Relaxed structures from a DFT study of MeOH adsorbed on β-Si3N4(0001) with 6.0 OH and 6.0 NH per nm²

They can include metastable forms and reference structures, such as a clean host or a free molecule. Learned potentials proposed many of the starting structures, and made any amorphous part.

A slab (CH40N60O10Si45), relaxed in r2SCAN+rVV10 with the first 60 atoms held:
156
Lattice="13.1581 0 0 -6.5791 11.3953 0 0 0 25" pbc="T T F"
H 10.907 0.976 5
H 6.859 1.361 5
H 1.971 1.461 5
H 4.328 4.775 5
H 0.28 5.159 5
H 8.55 5.26 5
H -2.251 8.573 5
H 6.859 8.957 5
H 1.971 9.058 5
H 4.546 1.866 5.36
H -0.657 2.727 5.36
H 9.268 3.005 5.359
H -2.033 5.664 5.36
H 5.922 6.525 5.36
H 2.689 6.803 5.359
H 4.546 9.463 5.36
H -0.657 10.323 5.36
H -3.89 10.602 5.359
N 8.772 0 6.197
Si 10.487 0.212 6.197
Si 7.731 1.379 6.197
Si 1.52 2.207 6.197
N -0.203 2.392 6.197
N 4.609 2.426 6.197
N 8.752 2.779 6.197
N 2.193 3.798 6.197
Si 3.908 4.011 6.197
Si 1.152 5.177 6.197
Si 8.099 6.006 6.197
N -1.97 6.225 6.197
N 6.376 6.191 6.197
N 2.173 6.577 6.197
N -4.386 7.597 6.197
Si -2.672 7.809 6.197
Si 7.731 8.975 6.197
Si 1.52 9.804 6.197
N -0.203 9.989 6.197
N 4.609 10.023 6.197
N -4.406 10.375 6.197
N 4.386 0 7.649
N 10.985 1.02 7.649
N 1.97 1.372 7.649
N 6.782 1.406 7.649
Si 5.059 1.591 7.649
Si -1.152 2.42 7.649
Si 9.251 3.586 7.649
N -2.193 3.799 7.649
N 4.406 4.818 7.649
N 0.203 5.205 7.649
N 8.549 5.171 7.649
Si -1.52 5.389 7.649
Si 5.427 6.218 7.649
Si 2.672 7.384 7.649
N 4.386 7.597 7.649
N -2.173 8.617 7.649
N 1.97 8.969 7.649
N 6.782 9.003 7.649
Si 5.059 9.188 7.649
Si -1.152 10.017 7.649
Si -3.908 11.183 7.649
N 8.769 0 9.117
Si 10.488 0.202 9.101
Si 7.739 1.392 9.098
Si 1.51 2.213 9.098
N -0.219 2.389 9.102
N 4.618 2.411 9.099
N 8.768 2.79 9.101
N 2.193 3.804 9.11
Si 3.913 3.997 9.097
Si 1.159 5.19 9.098
Si 8.086 6.007 9.1
N -1.969 6.203 9.101
N 6.361 6.196 9.098
N 2.185 6.59 9.098
N -4.385 7.597 9.125
Si -2.663 7.794 9.101
Si 7.741 8.988 9.096
Si 1.502 9.806 9.096
N -0.223 9.993 9.102
N 4.608 10.006 9.098
N -4.397 10.391 9.101
N 1.979 1.399 10.544
N 4.424 4.791 10.546
N 0.218 5.233 10.548
N 1.943 8.972 10.547
N 6.79 9.008 10.543
Si 5.071 9.172 10.548
N 10.99 0.987 10.561
N 6.802 1.433 10.551
Si 5.079 1.589 10.564
Si -1.151 2.392 10.576
Si 9.254 3.601 10.564
N 8.523 5.171 10.553
Si -1.502 5.382 10.567
Si 5.415 6.201 10.558
Si 2.658 7.398 10.561
N -2.164 8.589 10.554
Si -1.172 10.003 10.566
Si -3.916 11.211 10.563
N 4.388 0.003 10.661
N -2.185 3.79 10.668
N 4.38 7.59 10.658
N -4.422 10.326 11.932
Si 10.48 0.21 12.028
Si 7.739 1.354 12.013
Si 1.556 2.22 12.019
N -0.137 2.384 11.953
N 4.577 2.447 11.976
N 8.771 2.727 11.973
Si 3.896 4.024 12.013
Si 1.147 5.152 12.015
Si 8.116 6.012 12.019
N -2.022 6.245 11.965
N 6.412 6.219 11.966
N 2.171 6.537 11.971
Si -2.694 7.828 12.026
Si 7.736 8.96 12
Si 1.529 9.813 12.01
N -0.172 10.015 11.972
N 4.566 10.01 11.982
N 2.204 3.813 12.116
N 2.197 11.388 12.128
N 8.763 7.596 12.166
H 4.119 1.826 12.642
H 9.535 2.655 12.642
H -2.467 5.622 12.639
H 2.948 6.431 12.625
H 6.097 6.919 12.635
H 4.009 9.394 12.579
H -0.479 10.724 12.636
H -0.547 2.878 12.738
H -3.821 10.474 12.735
H 5.883 9.475 12.989
H 6.032 1.956 13.236
H 8.437 4.226 13.239
H 5.275 5.191 13.245
H 1.882 8.027 13.217
O 6.762 1.32 13.321
O 2.124 1.438 13.327
O 4.354 4.894 13.318
O 0.182 5.128 13.33
O 8.621 5.176 13.327
H -0.544 5.766 13.259
O -2.224 8.666 13.342
H -1.31 8.982 13.263
O 2.065 8.979 13.309
O 6.705 9.004 13.288
O 10.927 1.03 13.362
H 11.814 0.828 13.709
H 1.481 0.858 13.791
H 6.839 10.505 14.312
O 0.179 0.051 14.564
C 0.094 0.157 15.993
H 0.086 1.218 16.234
H 5.753 11.093 16.358
H -5.623 11.083 16.47

A slab (CH40N60O10Si45), relaxed in r2SCAN+rVV10 with the first 60 atoms held:
156
Lattice="13.1581 0 0 -6.5791 11.3953 0 0 0 25" pbc="T T F"
H 10.907 0.976 5
H 6.859 1.361 5
H 1.971 1.461 5
H 4.328 4.775 5
H 0.28 5.159 5
H 8.55 5.26 5
H -2.251 8.573 5
H 6.859 8.957 5
H 1.971 9.058 5
H 4.546 1.866 5.36
H -0.657 2.727 5.36
H 9.268 3.005 5.359
H -2.033 5.664 5.36
H 5.922 6.525 5.36
H 2.689 6.803 5.359
H 4.546 9.463 5.36
H -0.657 10.323 5.36
H -3.89 10.602 5.359
N 8.772 0 6.197
Si 10.487 0.212 6.197
Si 7.731 1.379 6.197
Si 1.52 2.207 6.197
N -0.203 2.392 6.197
N 4.609 2.426 6.197
N 8.752 2.779 6.197
N 2.193 3.798 6.197
Si 3.908 4.011 6.197
Si 1.152 5.177 6.197
Si 8.099 6.006 6.197
N -1.97 6.225 6.197
N 6.376 6.191 6.197
N 2.173 6.577 6.197
N -4.386 7.597 6.197
Si -2.672 7.809 6.197
Si 7.731 8.975 6.197
Si 1.52 9.804 6.197
N -0.203 9.989 6.197
N 4.609 10.023 6.197
N -4.406 10.375 6.197
N 4.386 0 7.649
N 10.985 1.02 7.649
N 1.97 1.372 7.649
N 6.782 1.406 7.649
Si 5.059 1.591 7.649
Si -1.152 2.42 7.649
Si 9.251 3.586 7.649
N -2.193 3.799 7.649
N 4.406 4.818 7.649
N 0.203 5.205 7.649
N 8.549 5.171 7.649
Si -1.52 5.389 7.649
Si 5.427 6.218 7.649
Si 2.672 7.384 7.649
N 4.386 7.597 7.649
N -2.173 8.617 7.649
N 1.97 8.969 7.649
N 6.782 9.003 7.649
Si 5.059 9.188 7.649
Si -1.152 10.017 7.649
Si -3.908 11.183 7.649
N 8.773 -0.001 9.124
Si 10.494 0.198 9.101
Si 7.74 1.389 9.095
Si 1.502 2.21 9.098
N -0.223 2.397 9.102
N 4.609 2.408 9.099
N 8.761 2.792 9.098
N 2.193 3.799 9.121
Si 3.913 3.998 9.099
Si 1.161 5.19 9.098
Si 8.087 6.011 9.101
N -1.963 6.209 9.099
N 6.359 6.193 9.104
N 2.19 6.588 9.101
N -4.386 7.6 9.111
Si -2.666 7.795 9.096
Si 7.739 8.987 9.097
Si 1.506 9.805 9.099
N -0.22 9.993 9.099
N 4.61 10.003 9.1
N -4.396 10.389 9.099
N 1.941 1.376 10.549
N 6.79 1.407 10.54
N 0.222 5.227 10.55
N 8.536 5.187 10.549
N -2.161 8.591 10.545
N 6.796 9.026 10.546
N 10.995 0.993 10.553
Si 5.072 1.578 10.554
Si -1.171 2.408 10.566
Si 9.24 3.611 10.562
N 4.422 4.786 10.555
Si -1.501 5.388 10.564
Si 5.426 6.196 10.575
Si 2.671 7.399 10.566
N 1.945 8.969 10.551
Si 5.076 9.184 10.566
Si -1.166 9.999 10.56
Si -3.92 11.199 10.563
N -2.194 3.803 10.659
N 4.393 7.591 10.672
N -2.199 11.389 10.661
N 8.736 2.721 11.925
Si 10.463 0.232 12.024
Si 7.734 1.357 11.994
Si 1.529 2.215 12.015
N -0.173 2.419 11.972
N 4.567 2.426 11.977
Si 3.893 4.013 12.02
Si 1.154 5.154 12.015
Si 8.133 6.002 12.035
N -2.004 6.246 11.972
N 6.423 6.192 11.988
N 2.184 6.527 11.971
Si -2.691 7.819 12.01
Si 7.73 8.952 12.009
Si 1.535 9.807 12.019
N -0.168 10.012 11.967
N 4.559 10.046 11.967
N -4.409 10.334 11.972
N 2.195 3.793 12.142
N -4.386 7.602 12.113
N 2.185 11.391 12.161
H 4.048 1.808 12.604
H -0.478 3.131 12.635
H -2.479 5.627 12.631
H 2.954 6.434 12.633
H 6.118 6.908 12.649
H 4.106 9.424 12.635
H -3.635 10.233 12.629
H -0.483 10.711 12.638
H 9.333 2.87 12.731
H 5.94 1.931 13.083
H 1.873 0.433 13.235
H -0.561 5.749 13.231
H 1.868 8.024 13.245
H 6.026 9.55 13.248
O 10.931 1.073 13.342
O 2.06 1.383 13.316
O 6.727 1.381 13.3
H 11.844 1.392 13.26
O 4.346 4.872 13.329
O 0.172 5.117 13.318
H 5.269 5.169 13.274
O 8.74 5.238 13.322
O -2.243 8.691 13.317
O 6.749 8.906 13.314
H -1.319 8.982 13.258
O 2.05 8.975 13.325
H 8.287 4.52 13.839
H 7.4 2.602 14.509
O 7.773 3.408 14.906
H 9.538 2.369 15.348
C 8.809 3.033 15.82
H 9.306 3.95 16.132
H 8.387 2.542 16.699

A slab (CH40N60O10Si45), relaxed in r2SCAN+rVV10 with the first 60 atoms held:
156
Lattice="13.1581 0 0 -6.5791 11.3953 0 0 0 25" pbc="T T F"
H 10.907 0.976 5
H 6.859 1.361 5
H 1.971 1.461 5
H 4.328 4.775 5
H 0.28 5.159 5
H 8.55 5.26 5
H -2.251 8.573 5
H 6.859 8.957 5
H 1.971 9.058 5
H 4.546 1.866 5.36
H -0.657 2.727 5.36
H 9.268 3.005 5.359
H -2.033 5.664 5.36
H 5.922 6.525 5.36
H 2.689 6.803 5.359
H 4.546 9.463 5.36
H -0.657 10.323 5.36
H -3.89 10.602 5.359
N 8.772 0 6.197
Si 10.487 0.212 6.197
Si 7.731 1.379 6.197
Si 1.52 2.207 6.197
N -0.203 2.392 6.197
N 4.609 2.426 6.197
N 8.752 2.779 6.197
N 2.193 3.798 6.197
Si 3.908 4.011 6.197
Si 1.152 5.177 6.197
Si 8.099 6.006 6.197
N -1.97 6.225 6.197
N 6.376 6.191 6.197
N 2.173 6.577 6.197
N -4.386 7.597 6.197
Si -2.672 7.809 6.197
Si 7.731 8.975 6.197
Si 1.52 9.804 6.197
N -0.203 9.989 6.197
N 4.609 10.023 6.197
N -4.406 10.375 6.197
N 4.386 0 7.649
N 10.985 1.02 7.649
N 1.97 1.372 7.649
N 6.782 1.406 7.649
Si 5.059 1.591 7.649
Si -1.152 2.42 7.649
Si 9.251 3.586 7.649
N -2.193 3.799 7.649
N 4.406 4.818 7.649
N 0.203 5.205 7.649
N 8.549 5.171 7.649
Si -1.52 5.389 7.649
Si 5.427 6.218 7.649
Si 2.672 7.384 7.649
N 4.386 7.597 7.649
N -2.173 8.617 7.649
N 1.97 8.969 7.649
N 6.782 9.003 7.649
Si 5.059 9.188 7.649
Si -1.152 10.017 7.649
Si -3.908 11.183 7.649
N 8.774 -0.001 9.122
Si 10.493 0.198 9.099
Si 7.739 1.388 9.098
Si 1.502 2.209 9.099
N -0.223 2.398 9.102
N 4.613 2.408 9.1
N 8.762 2.792 9.098
N 2.192 3.798 9.12
Si 3.913 3.995 9.098
Si 1.16 5.189 9.098
Si 8.087 6.01 9.101
N -1.965 6.209 9.099
N 6.359 6.192 9.102
N 2.186 6.589 9.1
N -4.386 7.6 9.113
Si -2.666 7.797 9.097
Si 7.74 8.988 9.096
Si 1.505 9.805 9.099
N -0.22 9.994 9.099
N 4.611 10.004 9.098
N -4.394 10.39 9.1
N 6.796 1.407 10.545
N 0.219 5.226 10.549
N -2.162 8.594 10.546
N 6.796 9.026 10.545
N 10.999 0.992 10.554
N 1.936 1.376 10.552
Si 5.08 1.584 10.564
Si -1.171 2.409 10.564
Si 9.236 3.606 10.563
N 4.414 4.79 10.551
N 8.533 5.185 10.554
Si -1.504 5.388 10.562
Si 5.418 6.196 10.568
Si 2.667 7.401 10.564
N 1.943 8.971 10.551
Si 5.076 9.178 10.559
Si -1.164 10.004 10.563
Si -3.916 11.202 10.565
N 4.383 -0.001 10.664
N 10.961 3.802 10.661
N 4.389 7.589 10.663
N 8.727 2.737 11.938
Si 10.467 0.214 12.015
Si 7.73 1.363 12.014
Si 1.532 2.216 12.019
N -0.177 2.42 11.978
N 4.567 2.443 11.967
Si 3.887 4.016 12.016
Si 1.151 5.158 12.015
Si 8.121 6.012 12.026
N -2.006 6.249 11.97
N 6.414 6.201 11.979
N 2.179 6.53 11.97
Si -2.693 7.823 12.01
Si 7.727 8.957 12.01
Si 1.537 9.812 12.019
N -0.167 10.014 11.97
N 4.556 10.03 11.96
N -4.408 10.336 11.972
N 2.188 3.797 12.146
N -4.389 7.604 12.119
N 8.773 -0.001 12.157
H 4.122 1.82 12.64
H -0.472 3.155 12.621
H -2.483 5.632 12.629
H 2.95 6.435 12.632
H 6.11 6.916 12.64
H 4.096 9.408 12.624
H -3.636 10.236 12.632
H -0.47 10.731 12.631
H 9.343 2.861 12.741
H 1.867 0.434 13.243
H 11.894 1.389 13.17
H -0.569 5.759 13.22
H 1.868 8.03 13.248
H -1.324 9.002 13.247
H 6.018 9.55 13.244
O 11.002 1.026 13.336
O 6.757 1.304 13.324
O 2.049 1.385 13.324
H 6.055 1.971 13.292
O 4.34 4.885 13.322
O 0.163 5.125 13.316
H 5.259 5.19 13.25
O -2.242 8.693 13.317
O 6.746 8.911 13.314
O 2.058 8.979 13.323
O 8.696 5.307 13.371
H 8.586 4.381 13.621
H 10.077 2.204 14.522
O 9.695 3.08 14.689
H -1.531 3.836 14.998
C 10.633 3.837 15.457
H 10.264 4.86 15.495
H 10.708 3.449 16.476
